Relaxed surfaces of Mn3Co2SiO12H2 (Pm)

Miller indices refer to the conventional cell with roughly a = 13.5 Å, b = 2.8 Å, c = 4.2 Å, beta = 91.0°. A slab's termination, or an adsorbate's site, needn't be the most stable one. Unless it was free, the lattice is the bulk crystal's, which may come from another functional.

A (100) slab (4 Co, 4 H, 6 Mn, 24 O and 2 Si atoms), relaxed in r2SCAN+rVV10 with the first 14 atoms held:
40
Lattice="5.0517 0 0 -1.9606 4.6557 0 0 0 27.0518" pbc="T T F"
O 1.793 0.487 11.449
O 3.338 2.815 11.449
Mn 1.755 2.189 12.219
Mn -1.751 4.516 12.219
O 0.24 1.518 13.052
O 1.785 3.846 13.052
O 2.73 1.541 13.868
O -0.776 3.869 13.868
H 2.036 2.002 14.471
H -1.47 4.33 14.471
Co -0.647 2.107 14.607
Co 0.898 4.435 14.607
O 4.497 0.368 15.281
O 0.991 2.696 15.281
O 1.564 0.638 7.065
O 3.11 2.966 7.065
Mn 1.796 2.162 7.977
Mn -1.71 4.49 7.976
O 0.134 1.588 8.713
O 1.679 3.916 8.713
O 2.774 1.512 9.362
O -0.732 3.84 9.362
Si -0.756 2.179 10.079
Si 0.789 4.507 10.079
O 4.221 0.552 10.815
O 0.715 2.879 10.815
O 1.94 0.387 16.126
O 3.488 2.718 16.126
Mn 1.896 2.095 16.887
Mn -1.61 4.423 16.879
O 0.303 1.485 17.599
O 1.84 3.8 17.599
O 2.756 1.524 18.501
O -0.758 3.857 18.499
Co -0.627 2.091 19.034
Co 0.92 4.422 19.034
H -1.85 4.582 19.627
H 1.634 2.269 19.733
O 4.382 0.445 19.932
O 0.844 2.794 19.969

A (010) slab (16 Co, 16 H, 24 Mn, 96 O and 8 Si atoms, net moment 2 μB), relaxed in r2SCAN+rVV10:
160
Lattice="8.417 0 0 -0.3 13.5796 0 0 0 25.4568" pbc="T T F"
H 8.036 2.066 6.864
H 7.887 6.85 6.878
O 7.353 1.371 7.026
O 7.21 6.14 7.023
O 0.955 3.244 7.067
O 0.793 7.989 7.066
O 6.961 10.793 7.302
O 0.972 12.134 7.32
Mn -0.077 4.608 7.369
Mn 8.172 9.375 7.41
Mn -0.237 13.423 7.412
O 3.119 3.827 8.43
O 5.061 5.49 8.445
O 2.99 8.486 8.434
O 5.181 0.842 8.462
Co 6.245 2.217 8.498
Co 1.964 2.507 8.491
Co 6.115 6.884 8.501
Co 1.825 7.181 8.479
O 4.881 10.167 8.487
O 3.01 12.697 8.498
O 0.968 0.837 8.579
O 7.267 3.858 8.553
O 0.862 5.49 8.565
O 7.177 8.498 8.601
O 0.811 10.094 8.652
Si 6.134 11.213 8.697
Si 1.777 11.621 8.744
O 7.067 12.833 8.655
Mn 4.118 4.621 9.701
Mn 3.945 9.262 9.743
Mn 3.976 13.563 9.75
O 3.058 1.666 9.845
O 5.214 3.038 9.845
O 2.934 6.304 9.819
H 3.779 6.885 9.847
H 3.898 2.246 9.86
O 5.081 7.67 9.857
O 5.234 12.169 9.94
O 7.342 1.645 9.983
H 8.165 2.278 9.953
O 0.94 3.086 9.955
Mn 8.306 4.641 10.026
O 7.211 6.253 9.965
H 8.03 6.879 9.95
O 0.826 7.7 9.97
O 2.659 10.718 9.968
Mn 0.007 0.05 10.074
Mn 8.194 9.242 10.069
O 6.983 10.697 10.068
O 0.91 12.208 10.08
O 3.136 3.898 11.235
O 5.015 5.428 11.233
O 5.132 0.852 11.257
Co 2.016 2.408 11.315
Co 6.211 2.391 11.317
Co 1.891 6.993 11.314
Co 6.076 6.979 11.313
O 3.025 8.47 11.26
O 4.894 10.067 11.278
O 2.995 12.817 11.283
O 0.945 0.86 11.394
O 7.319 3.909 11.376
O 0.833 5.419 11.372
O 7.214 8.471 11.387
O 0.717 10.045 11.409
Si 1.871 11.433 11.385
Si 6.025 11.417 11.369
O 7.167 12.853 11.406
Mn 4.254 0.024 12.63
Mn 4.112 4.629 12.617
Mn 3.959 9.241 12.633
O 3.086 1.668 12.7
H 3.921 2.268 12.714
H 8.13 2.269 12.744
O 5.187 3.073 12.703
O 2.962 6.265 12.699
H 3.798 6.871 12.715
H 8.009 6.873 12.738
O 0.85 7.668 12.749
O 5.059 7.664 12.705
O 2.71 10.715 12.724
O 6.916 10.715 12.735
O 5.179 12.18 12.708
Mn 0.046 0.025 12.831
O 7.295 1.67 12.758
O 0.978 3.074 12.752
Mn -0.096 4.632 12.832
O 7.173 6.266 12.751
Mn 8.168 9.244 12.823
O 0.973 12.181 12.752
O 5.154 0.86 14.064
Co 2.003 2.391 14.14
Co 6.225 2.408 14.145
O 3.114 3.904 14.072
O 5.05 5.415 14.076
Co 1.869 6.978 14.142
Co 6.1 6.994 14.139
O 3.01 8.469 14.07
O 4.922 10.042 14.053
Si 1.818 11.415 14.09
Si 6.078 11.434 14.075
O 2.959 12.851 14.055
O 0.922 0.853 14.204
O 7.348 3.901 14.224
O 0.809 5.428 14.216
O 7.233 8.47 14.194
O 0.684 10.069 14.177
O 7.203 12.818 14.176
Mn 4.215 0.051 15.386
Mn 4.098 4.647 15.417
Mn 3.99 9.236 15.394
O 2.772 10.689 15.395
O 5.117 12.209 15.378
O 3.134 1.648 15.475
H 3.96 2.281 15.506
O 5.15 3.085 15.505
O 3.002 6.231 15.46
H 3.799 6.862 15.484
O 5.043 7.706 15.485
O 6.866 10.719 15.487
O 1.026 12.168 15.519
O 7.267 1.667 15.615
H 8.106 2.245 15.599
O 1.008 3.044 15.612
O 7.143 6.306 15.63
H 7.983 6.891 15.599
O 0.868 7.679 15.588
Mn -0.086 4.622 15.746
Mn 8.144 9.27 15.711
Mn -0.235 13.561 15.712
Si 5.977 11.614 16.716
O 5.016 10.099 16.811
Si 1.922 11.211 16.762
O 2.86 12.834 16.804
O 5.177 0.841 16.879
O 3.048 3.866 16.906
O 5.065 5.495 16.882
O 2.953 8.452 16.864
O 0.972 0.843 16.997
Co 2.037 2.219 16.96
Co 6.174 2.514 16.966
O 7.336 3.835 17.02
O 0.836 5.548 17.025
Co 1.88 6.92 16.997
Co 6.031 7.183 16.975
O 7.199 8.488 17.02
O 0.668 10.166 16.969
O 7.214 12.691 16.96
Mn 3.971 13.428 18.046
Mn 4.127 4.62 18.083
Mn 3.952 9.368 18.064
O 5.175 12.14 18.14
O 2.742 10.788 18.156
O 3.144 1.377 18.431
O 5.163 3.255 18.381
O 5.006 7.977 18.388
O 3.013 6.16 18.452
H 3.826 2.074 18.59
H 3.706 6.864 18.581

A (100) slab (4 Co, 4 H, 6 Mn, 24 O and 2 Si atoms), relaxed in r2SCAN+rVV10 with the first 14 atoms held:
40
Lattice="5.0517 0 0 -1.9606 4.6557 0 0 0 27.0444" pbc="T T F"
O 2.577 1.643 11.774
O -0.929 3.971 11.774
H 1.88 2.106 12.38
H -1.626 4.434 12.38
Co -0.792 2.203 12.495
Co 0.754 4.531 12.495
O 4.349 0.467 13.184
O 0.843 2.794 13.184
O 1.778 0.497 13.992
O 3.323 2.825 13.992
Mn 1.759 2.186 14.763
Mn -1.747 4.514 14.763
O 0.198 1.546 15.575
O 1.743 3.873 15.575
O 2.675 1.578 7.088
O -0.801 3.886 7.052
H -1.591 4.41 7.29
H 1.895 2.096 7.392
Co -0.877 2.257 7.986
Co 0.671 4.588 7.986
O 4.3 0.499 8.52
O 0.802 2.821 8.521
O 1.706 0.533 9.424
O 3.262 2.876 9.424
Mn 1.642 2.264 10.13
Mn -1.863 4.591 10.121
O 0.084 1.624 10.906
O 1.627 3.948 10.906
O 2.808 1.489 16.191
O -0.698 3.817 16.191
Si -0.783 2.197 16.935
Si 0.763 4.525 16.935
O 4.246 0.535 17.653
O 0.74 2.863 17.653
O 1.834 0.46 18.298
O 3.379 2.787 18.298
Mn 1.718 2.213 19.037
Mn -1.788 4.541 19.037
O 0.404 1.409 19.949
O 1.95 3.736 19.949

A (30-1) slab (16 Co, 16 H, 24 Mn, 96 O and 8 Si atoms, net moment 0.6 μB), relaxed in r2SCAN+rVV10 with the first 64 atoms held:
160
Lattice="5.5884 0 0 -2.7942 18.3392 0 0 0 26.7451" pbc="T T F"
O -1.397 16.756 11.51
O 1.397 16.756 11.51
O 1.397 4.578 11.566
O 4.191 4.578 11.566
Mn 0 15.54 11.61
Mn 2.794 15.54 11.61
Mn 0 3.36 11.717
Mn 2.794 3.36 11.717
O -1.397 10.756 11.679
O 1.397 10.756 11.679
Si -1.397 12.527 11.727
Si 1.397 12.527 11.727
Co 1.397 0.284 11.766
Co 4.191 0.284 11.766
Co 1.397 6.445 11.846
Co 4.191 6.445 11.846
Mn 0 9.519 11.834
Mn 2.794 9.519 11.834
O -1.397 14.316 11.812
O 1.397 14.316 11.812
O 1.397 2.147 11.963
O 4.191 2.147 11.963
O 1.397 8.309 12.019
O 4.191 8.309 12.019
O 0 12.505 12.874
O 2.794 12.505 12.874
O 0 0.085 12.989
O 2.794 0.085 12.989
O 0 6.26 13.075
O 2.794 6.26 13.075
H 0 16.981 13.373
H 2.794 16.981 13.373
H 0 4.828 13.457
H 2.794 4.828 13.457
O 0 15.974 13.584
O 2.794 15.974 13.584
O 0 3.816 13.668
O 2.794 3.816 13.668
O 0 9.746 13.736
O 2.794 9.746 13.736
O -1.397 13.928 14.626
O 1.397 13.928 14.626
O 1.397 1.75 14.682
O 4.191 1.75 14.682
Mn 0 12.711 14.726
Mn 2.794 12.711 14.726
Mn 0 0.531 14.833
Mn 2.794 0.531 14.833
O 1.397 7.927 14.795
O 4.191 7.927 14.795
Si -1.397 9.699 14.843
Si 1.397 9.699 14.843
O -1.397 11.488 14.929
O 1.397 11.488 14.929
Co -1.397 15.795 14.883
Co 1.397 15.795 14.883
Co 1.397 3.617 14.962
Co 4.191 3.617 14.962
Mn 0 6.69 14.951
Mn 2.794 6.69 14.951
O 1.397 5.481 15.136
O 4.191 5.481 15.136
O -1.397 17.657 15.08
O 1.397 17.657 15.08
H 2.794 3.995 6.828
H 0 10.099 6.911
H 2.794 10.145 6.918
O 2.794 3.139 7.276
O 0 3.218 7.411
O 0 9.241 7.359
O 2.794 9.281 7.351
O 0 15.338 7.491
O 2.794 15.373 7.507
O 1.424 1.218 8.304
O 4.164 1.218 8.304
Mn 0 -0.001 8.445
O 1.433 7.367 8.402
O 4.155 7.367 8.402
Co 1.353 3.095 8.528
Co 4.235 3.095 8.528
O -1.379 13.532 8.49
O 1.379 13.532 8.49
Si -1.389 15.365 8.493
Si 1.389 15.365 8.493
O 1.436 4.954 8.637
O 4.153 4.954 8.637
Mn 0 6.15 8.57
Co -1.381 9.244 8.62
Co 1.381 9.244 8.62
O -1.368 11.119 8.577
O 1.368 11.119 8.577
O -1.358 17.15 8.585
O 1.358 17.15 8.585
Mn 2.794 0.041 8.734
Mn 2.794 12.348 8.731
Mn 2.794 6.187 8.832
Mn 0 12.352 8.802
O 0 2.918 9.848
O 2.794 2.919 9.832
O 0 15.316 9.776
O 2.794 15.324 9.774
O 0 9.106 9.911
O 2.794 9.109 9.91
H 2.794 1.921 10.05
H 2.794 8.112 10.129
H 0 1.451 10.267
H 0 7.634 10.344
O 0 0.462 10.521
O 2.794 0.479 10.507
O 0 6.64 10.595
O 2.794 6.649 10.588
O 0 12.533 10.607
O 2.794 12.531 10.634
O 0 9.709 15.972
O 2.794 9.705 15.99
O 0 15.589 16.083
O 2.794 15.592 16.106
O 0 3.408 16.179
O 2.794 3.406 16.179
H 2.794 14.08 16.541
H 0 14.153 16.506
H 0 1.921 16.625
H 2.794 1.913 16.63
O 0 13.142 16.73
O 2.794 13.098 16.75
O 0 0.941 16.838
O 2.794 0.933 16.839
O 0 6.918 16.825
O 2.794 6.909 16.825
Mn 2.794 9.875 17.783
Mn 0 9.888 17.872
Mn 2.794 16.035 17.867
Mn 0 3.851 17.953
Mn 2.794 3.854 17.959
O 1.391 5.045 17.971
O 4.198 5.045 17.971
O -1.423 11.102 17.994
O 1.423 11.102 17.994
Mn 0 16.065 17.989
O -1.427 17.258 17.986
O 1.427 17.258 17.986
Si 1.399 6.88 18.077
Si 4.19 6.88 18.077
O 1.427 8.699 18.125
O 4.162 8.699 18.125
Co -1.363 12.968 18.077
Co 1.363 12.968 18.077
Co 1.391 0.771 18.185
Co 4.197 0.771 18.185
O -1.419 14.854 18.28
O 1.419 14.854 18.28
O 1.4 2.672 18.369
O 4.188 2.672 18.369
O 0 6.841 19.085
O 2.794 6.8 19.087
O 0 12.87 19.195
O 2.794 0.632 19.307
O 0 0.686 19.31
O 2.794 12.934 19.317
H 2.794 12.093 19.797

A (20-1) slab (12 Co, 12 H, 18 Mn, 72 O and 6 Si atoms, net moment 1.9 μB), relaxed in r2SCAN+rVV10 with the first 46 atoms held:
120
Lattice="5.5884 0 0 0 15.8206 0 0 0 26.2876" pbc="T T F"
Mn 0 11.523 11.139
Mn 2.794 11.523 11.139
H 0 3.544 11.447
H 2.794 3.544 11.447
O 1.397 10.364 11.578
O 4.191 10.364 11.578
Si 1.397 8.593 11.847
Si 4.191 8.593 11.847
O 0 2.594 11.854
O 2.794 2.594 11.854
O 0 14.622 11.923
O 2.794 14.622 11.923
O 1.397 6.846 12.149
O 4.191 6.846 12.149
Mn 0 5.664 12.545
Mn 2.794 5.664 12.545
H 0 13.284 12.583
H 2.794 13.284 12.583
O 1.397 4.515 12.965
O 4.191 4.515 12.965
O 0 8.796 12.976
O 2.794 8.796 12.976
O 0 12.338 12.989
O 2.794 12.338 12.989
Co 1.397 2.653 13.162
Co 4.191 2.653 13.162
O 1.397 0.768 13.255
O 4.191 0.768 13.255
Mn 0 15.423 13.643
Mn 2.794 15.423 13.643
O 1.397 14.283 14.124
O 4.191 14.283 14.124
Co 1.397 12.418 14.297
Co 4.191 12.418 14.297
O 0 2.714 14.403
O 2.794 2.714 14.403
O 0 6.262 14.365
O 2.794 6.262 14.365
O 1.397 10.537 14.414
O 4.191 10.537 14.414
Mn 0 9.364 14.751
Mn 2.794 9.364 14.751
H 0 1.385 15.059
H 2.794 1.385 15.059
O 1.397 8.204 15.191
O 4.191 8.204 15.191
O 0 10.879 7.154
O 2.794 10.852 7.153
H 2.794 5.249 7.62
H 0 5.304 7.659
Si 1.395 10.634 8.139
Si 4.194 10.634 8.139
O 0 4.528 8.234
O 2.794 4.514 8.247
O 1.379 8.951 8.327
O 4.209 8.951 8.327
H 0 15.039 8.797
H 2.794 15.022 8.762
Mn 2.794 7.794 8.869
O 1.373 6.577 9.034
O 4.216 6.577 9.034
Mn 0 7.801 8.957
O 2.794 11.007 9.346
O 0 11.005 9.35
O 0 14.285 9.401
O 2.794 14.299 9.403
Co 1.389 4.764 9.494
Co 4.199 4.764 9.494
O 1.363 2.873 9.6
O 4.225 2.873 9.6
Mn 2.794 1.723 9.989
O 1.362 0.53 10.232
O 4.226 0.53 10.232
Mn 0 1.772 10.161
Co 1.392 14.542 10.655
Co 4.196 14.542 10.655
O 0 4.864 10.773
O 2.794 4.889 10.764
O 0 8.403 10.752
O 2.794 8.406 10.776
O 1.399 12.686 10.842
O 4.189 12.686 10.842
O 0 0.452 15.502
O 2.794 0.456 15.494
Si 1.401 6.454 15.46
Si 4.188 6.454 15.46
O 0 12.464 15.532
O 2.794 12.461 15.512
O 1.426 4.742 15.892
O 4.163 4.742 15.892
Mn 2.794 3.492 16.06
Mn 0 3.556 16.221
H 2.794 11.102 16.242
H 0 11.07 16.256
O 0 6.675 16.585
O 2.794 6.706 16.584
O 0 10.145 16.641
O 2.794 10.169 16.643
O 1.439 2.434 16.72
O 4.15 2.434 16.72
Co 1.394 0.531 16.845
Co 4.194 0.531 16.845
O 1.374 14.482 16.998
O 4.215 14.482 16.998
Mn 0 13.269 17.158
Mn 2.794 13.306 17.243
O 1.375 12.194 17.803
O 4.213 12.194 17.803
O 0 0.643 17.967
O 2.794 0.569 17.978
Co 1.399 10.272 18.005
Co 4.19 10.272 18.005
O 1.398 8.441 18.215
O 4.19 8.441 18.215
Mn 0 7.179 18.336
Mn 2.794 7.182 18.336
O 1.397 6.164 18.836
O 4.192 6.164 18.836
O 0 10.433 19.12
O 2.794 10.451 19.114
